Relaxed structures from a DFT study of W substituting for Al at the Σ3 (111)[1-10] symmetric tilt grain boundary in CsCl-type NiAl

They can include metastable forms and reference structures, such as a clean host or a free molecule. Learned potentials proposed many of the starting structures, and made any amorphous part.

A slab (Al63Ni64W), relaxed in r2SCAN with the first 20 atoms held:
128
Lattice="8.0999 0 0 4.05 7.0148 0 0 0 38.69" pbc="T T F"
Al 3.035 1.76 18.097
Al 7.085 1.76 18.097
Al 5.06 5.267 18.097
Al 9.11 5.267 18.097
Ni 5.06 2.929 18.69
Ni 9.11 2.929 18.69
Ni 7.085 6.436 18.69
Ni 11.135 6.436 18.69
Al 1.01 0.59 19.867
Al 5.06 0.59 19.867
Al 3.035 4.098 19.867
Al 7.085 4.098 19.867
Ni 5.06 2.929 21.057
Ni 9.11 2.929 21.057
Ni 7.085 6.436 21.057
Ni 11.135 6.436 21.057
Al 3.035 1.76 21.625
Al 7.085 1.76 21.625
Al 5.06 5.267 21.625
Al 9.11 5.267 21.625
Al 9.111 2.949 6.559
Al 7.106 6.423 6.559
Al 11.116 6.423 6.559
Ni 1.011 0.588 7.337
Ni 5.061 0.525 7.445
Ni 2.986 4.124 7.442
Ni 7.136 4.124 7.442
Al 3.064 1.772 8.004
Al 7.058 1.772 8.004
Al 5.061 5.235 8.007
Al 9.111 5.263 8.064
Ni 5.061 2.927 8.88
Ni 9.111 2.914 9.003
Ni 7.077 6.439 9.003
Ni 11.144 6.439 9.003
Al 1.011 0.589 9.756
Al 5.061 0.599 9.799
Al 3.044 4.091 9.798
Al 7.077 4.091 9.798
Ni 3.031 1.756 10.581
Ni 7.09 1.756 10.581
Ni 5.061 5.272 10.581
Ni 9.111 5.265 10.588
Al 5.061 2.928 11.401
Al 9.111 2.929 11.438
Al 7.087 6.434 11.44
Al 11.134 6.434 11.44
Ni 1.011 0.592 12.255
Ni 5.061 0.595 12.266
Ni 3.039 4.096 12.266
Ni 7.082 4.096 12.266
Al 3.037 1.759 13.082
Al 7.085 1.759 13.082
Al 5.061 5.265 13.082
Al 9.111 5.266 13.089
Ni 5.06 2.928 13.88
Ni 9.11 2.926 13.893
Ni 7.084 6.436 13.894
Ni 11.137 6.436 13.894
Al 1.01 0.59 14.747
Al 5.06 0.591 14.748
Al 3.036 4.096 14.748
Al 7.084 4.096 14.748
Ni 3.033 1.757 15.57
Ni 7.087 1.757 15.57
Ni 5.06 5.268 15.571
Ni 9.11 5.265 15.575
Al 5.06 2.928 16.339
Al 9.11 2.927 16.343
Al 7.085 6.436 16.343
Al 11.136 6.436 16.343
Ni 1.01 0.59 17.284
Ni 5.06 0.591 17.28
Ni 3.035 4.097 17.279
Ni 7.085 4.097 17.279
Ni 1.01 0.59 22.464
Ni 5.06 0.588 22.452
Ni 3.034 4.098 22.453
Ni 7.086 4.098 22.453
Al 5.06 2.926 23.392
Al 9.11 2.927 23.4
Al 7.085 6.434 23.4
Al 11.134 6.434 23.4
Ni 3.035 1.757 24.157
Ni 7.085 1.757 24.157
Ni 5.06 5.264 24.157
Ni 9.11 5.264 24.156
Al 1.01 0.588 24.995
Al 5.06 0.585 24.985
Al 3.033 4.097 24.985
Al 7.087 4.097 24.985
Ni 5.06 2.926 25.823
Ni 9.11 2.93 25.858
Ni 7.089 6.431 25.858
Ni 11.131 6.431 25.858
Al 3.034 1.756 26.651
Al 7.086 1.756 26.651
Al 5.06 5.264 26.651
Al 9.11 5.263 26.662
Ni 1.01 0.587 27.471
Ni 5.06 0.576 27.46
Ni 3.025 4.099 27.46
Ni 7.095 4.099 27.46
Al 5.06 2.924 28.27
Al 9.11 2.919 28.342
Al 7.08 6.434 28.342
Al 11.139 6.434 28.342
Ni 3.032 1.753 29.14
Ni 7.088 1.753 29.14
Ni 5.06 5.265 29.142
Ni 9.11 5.261 29.184
Al 1.01 0.586 29.934
Al 5.06 0.583 29.904
Al 3.035 4.093 29.905
Al 7.085 4.093 29.905
Ni 5.06 2.919 30.734
Ni 9.11 2.967 30.882
Ni 7.123 6.407 30.882
Ni 11.097 6.407 30.882
Al 3.004 1.734 31.685
Al 7.116 1.734 31.684
Al 5.06 5.295 31.685
Al 9.11 5.261 31.775
Ni 1.01 0.583 32.216
Ni 5.06 0.661 32.233
Ni 3.1 4.052 32.234
Ni 7.02 4.052 32.234
W 5.06 2.922 33.11

A slab (Al63Ni64W, net moment 1.5 μB), relaxed in r2SCAN with the first 20 atoms held:
128
Lattice="8.0999 0 0 4.05 7.0148 0 0 0 38.69" pbc="T T F"
Al 3.035 1.76 18.097
Al 7.085 1.76 18.097
Al 5.06 5.267 18.097
Al 9.11 5.267 18.097
Ni 5.06 2.929 18.69
Ni 9.11 2.929 18.69
Ni 7.085 6.436 18.69
Ni 11.135 6.436 18.69
Al 1.01 0.59 19.867
Al 5.06 0.59 19.867
Al 3.035 4.098 19.867
Al 7.085 4.098 19.867
Ni 5.06 2.929 21.057
Ni 9.11 2.929 21.057
Ni 7.085 6.436 21.057
Ni 11.135 6.436 21.057
Al 3.035 1.76 21.625
Al 7.085 1.76 21.625
Al 5.06 5.267 21.625
Al 9.11 5.267 21.625
W 5.06 2.928 6.48
Al 9.11 2.937 6.533
Al 7.093 6.43 6.534
Al 11.127 6.43 6.534
Ni 5.06 0.643 7.294
Ni 3.081 4.069 7.293
Ni 7.039 4.069 7.293
Ni 1.01 0.59 7.371
Al 3.019 1.749 8.048
Al 7.101 1.749 8.048
Al 5.06 5.284 8.047
Al 9.11 5.266 8.042
Ni 5.06 2.926 8.912
Ni 9.11 2.936 8.972
Ni 7.094 6.428 8.973
Ni 11.127 6.428 8.973
Al 1.01 0.589 9.783
Al 5.06 0.589 9.773
Al 3.035 4.096 9.772
Al 7.085 4.096 9.772
Ni 3.034 1.757 10.601
Ni 7.086 1.757 10.601
Ni 5.06 5.266 10.601
Ni 9.11 5.266 10.586
Al 5.06 2.928 11.416
Al 9.11 2.926 11.426
Al 7.083 6.436 11.426
Al 11.137 6.436 11.426
Ni 1.01 0.59 12.275
Ni 5.06 0.595 12.262
Ni 3.039 4.095 12.262
Ni 7.081 4.095 12.262
Al 3.037 1.76 13.087
Al 7.083 1.76 13.087
Al 5.06 5.264 13.087
Al 9.11 5.266 13.081
Ni 5.06 2.927 13.893
Ni 9.11 2.927 13.882
Ni 7.085 6.435 13.883
Ni 11.136 6.435 13.883
Al 1.01 0.589 14.75
Al 5.06 0.587 14.747
Al 3.033 4.098 14.747
Al 7.087 4.098 14.747
Ni 3.037 1.759 15.572
Ni 7.083 1.759 15.572
Ni 5.06 5.263 15.571
Ni 9.11 5.266 15.57
Al 5.06 2.927 16.343
Al 9.11 2.928 16.34
Al 7.086 6.434 16.341
Al 11.134 6.434 16.341
Ni 1.01 0.59 17.277
Ni 5.06 0.591 17.281
Ni 3.035 4.097 17.28
Ni 7.085 4.097 17.28
Ni 1.01 0.59 22.462
Ni 5.06 0.59 22.461
Ni 3.035 4.097 22.461
Ni 7.085 4.097 22.461
Al 5.06 2.926 23.397
Al 9.11 2.926 23.397
Al 7.085 6.434 23.397
Al 11.135 6.434 23.397
Ni 3.035 1.756 24.157
Ni 7.085 1.756 24.157
Ni 5.06 5.264 24.157
Ni 9.11 5.264 24.157
Al 1.01 0.587 24.991
Al 5.06 0.587 24.991
Al 3.035 4.094 24.991
Al 7.085 4.094 24.991
Ni 5.06 2.926 25.845
Ni 9.11 2.926 25.845
Ni 7.085 6.433 25.845
Ni 11.135 6.433 25.845
Al 3.035 1.755 26.654
Al 7.085 1.755 26.654
Al 5.06 5.262 26.654
Al 9.11 5.263 26.654
Ni 1.01 0.586 27.467
Ni 5.06 0.586 27.467
Ni 3.035 4.093 27.467
Ni 7.085 4.093 27.467
Al 5.06 2.925 28.331
Al 9.11 2.925 28.331
Al 7.085 6.432 28.331
Al 11.135 6.432 28.331
Ni 3.035 1.755 29.136
Ni 7.085 1.755 29.136
Ni 5.06 5.262 29.136
Ni 9.11 5.262 29.137
Al 1.01 0.586 29.916
Al 5.06 0.586 29.916
Al 3.035 4.093 29.916
Al 7.085 4.093 29.916
Ni 5.06 2.923 30.858
Ni 9.11 2.923 30.858
Ni 7.085 6.431 30.858
Ni 11.135 6.431 30.858
Al 3.035 1.754 31.673
Al 7.085 1.754 31.673
Al 5.06 5.261 31.673
Al 9.11 5.261 31.673
Ni 1.01 0.585 32.183
Ni 5.06 0.585 32.183
Ni 3.035 4.092 32.183
Ni 7.085 4.092 32.183
